Relaxed crystal structures

LiCr4Mo(CO)20(C2HNF2)3(CN)F2 (P1), relaxed in r2SCAN+rVV10:
{"group": "P1", "cell": {"a": 12.506, "b": 8.499, "c": 9.205, "alpha": 92.83, "beta": 110.55, "gamma": 97.14}, "sites": [["Mo", "1a", 0.2269, 0.3763, 0.8457], ["Li", "1a", 0.007, 0.3782, 0.8311], ["Cr", "1a", 0.0564, 0.1694, 0.2859], ["Cr", "1a", 0.5513, 0.1841, 0.2812], ["Cr", "1a", 0.4464, 0.8058, 0.7173], ["Cr", "1a", 0.9366, 0.8134, 0.7062], ["C", "1a", 0.0098, 0.0405, 0.7376], ["C", "1a", 0.5135, 0.0291, 0.7522], ["C", "1a", 0.4835, 0.963, 0.2504], ["C", "1a", 0.9792, 0.9516, 0.2373], ["C", "1a", 0.0431, 0.7747, 0.8994], ["C", "1a", 0.5575, 0.774, 0.9104], ["C", "1a", 0.4402, 0.2283, 0.0982], ["C", "1a", 0.9649, 0.2312, 0.0955], ["C", "1a", 0.0414, 0.7728, 0.6075], ["C", "1a", 0.5494, 0.7496, 0.6201], ["C", "1a", 0.4518, 0.2404, 0.3834], ["C", "1a", 0.9513, 0.2284, 0.3782], ["C", "1a", 0.1356, 0.3803, 0.3291], ["C", "1a", 0.627, 0.3959, 0.3094], ["C", "1a", 0.3769, 0.597, 0.7004], ["C", "1a", 0.8781, 0.6019, 0.6923], ["C", "1a", 0.625, 0.3117, 0.8263], ["C", "1a", 0.3835, 0.6736, 0.1845], ["C", "1a", 0.8685, 0.6675, 0.1723], ["C", "1a", 0.1609, 0.1281, 0.4809], ["C", "1a", 0.6582, 0.1495, 0.4789], ["C", "1a", 0.3405, 0.8385, 0.5186], ["C", "1a", 0.8313, 0.8497, 0.5112], ["C", "1a", 0.1581, 0.1116, 0.1886], ["C", "1a", 0.6508, 0.1323, 0.1772], ["C", "1a", 0.3462, 0.8608, 0.8185], ["C", "1a", 0.8399, 0.88, 0.8061], ["O", "1a", 0.1034, 0.7406, 0.0158], ["O", "1a", 0.6243, 0.753, 0.0269], ["O", "1a", 0.3693, 0.264, 0.9897], ["O", "1a", 0.9142, 0.278, 0.9794], ["O", "1a", 0.1055, 0.7567, 0.5468], ["O", "1a", 0.6112, 0.7129, 0.5627], ["O", "1a", 0.3909, 0.2752, 0.4433], ["O", "1a", 0.8865, 0.2679, 0.429], ["O", "1a", 0.1841, 0.5077, 0.3547], ["O", "1a", 0.6752, 0.5224, 0.3225], ["O", "1a", 0.3314, 0.4692, 0.7028], ["O", "1a", 0.8512, 0.467, 0.699], ["O", "1a", 0.2287, 0.1126, 0.5992], ["O", "1a", 0.7191, 0.1311, 0.6004], ["O", "1a", 0.2798, 0.858, 0.3975], ["O", "1a", 0.7691, 0.8737, 0.3914], ["O", "1a", 0.2199, 0.0769, 0.13], ["O", "1a", 0.7105, 0.1074, 0.1118], ["O", "1a", 0.2879, 0.8916, 0.8842], ["O", "1a", 0.7819, 0.9238, 0.8677], ["N", "1a", 0.0495, 0.175, 0.7547], ["N", "1a", 0.5493, 0.1664, 0.7762], ["N", "1a", 0.4464, 0.8268, 0.2353], ["N", "1a", 0.9374, 0.8168, 0.2031], ["H", "1a", 0.7153, 0.2937, 0.8648], ["H", "1a", 0.2909, 0.6747, 0.1274], ["H", "1a", 0.7897, 0.6726, 0.1963], ["F", "1a", 0.1024, 0.4976, 0.7351], ["F", "1a", 0.6025, 0.4063, 0.7089], ["F", "1a", 0.4025, 0.5849, 0.3061], ["F", "1a", 0.929, 0.562, 0.2594], ["F", "1a", 0.1557, 0.3919, 0.0101], ["F", "1a", 0.6042, 0.3878, 0.9447], ["F", "1a", 0.4253, 0.6028, 0.0835], ["F", "1a", 0.8408, 0.6125, 0.0203]]}
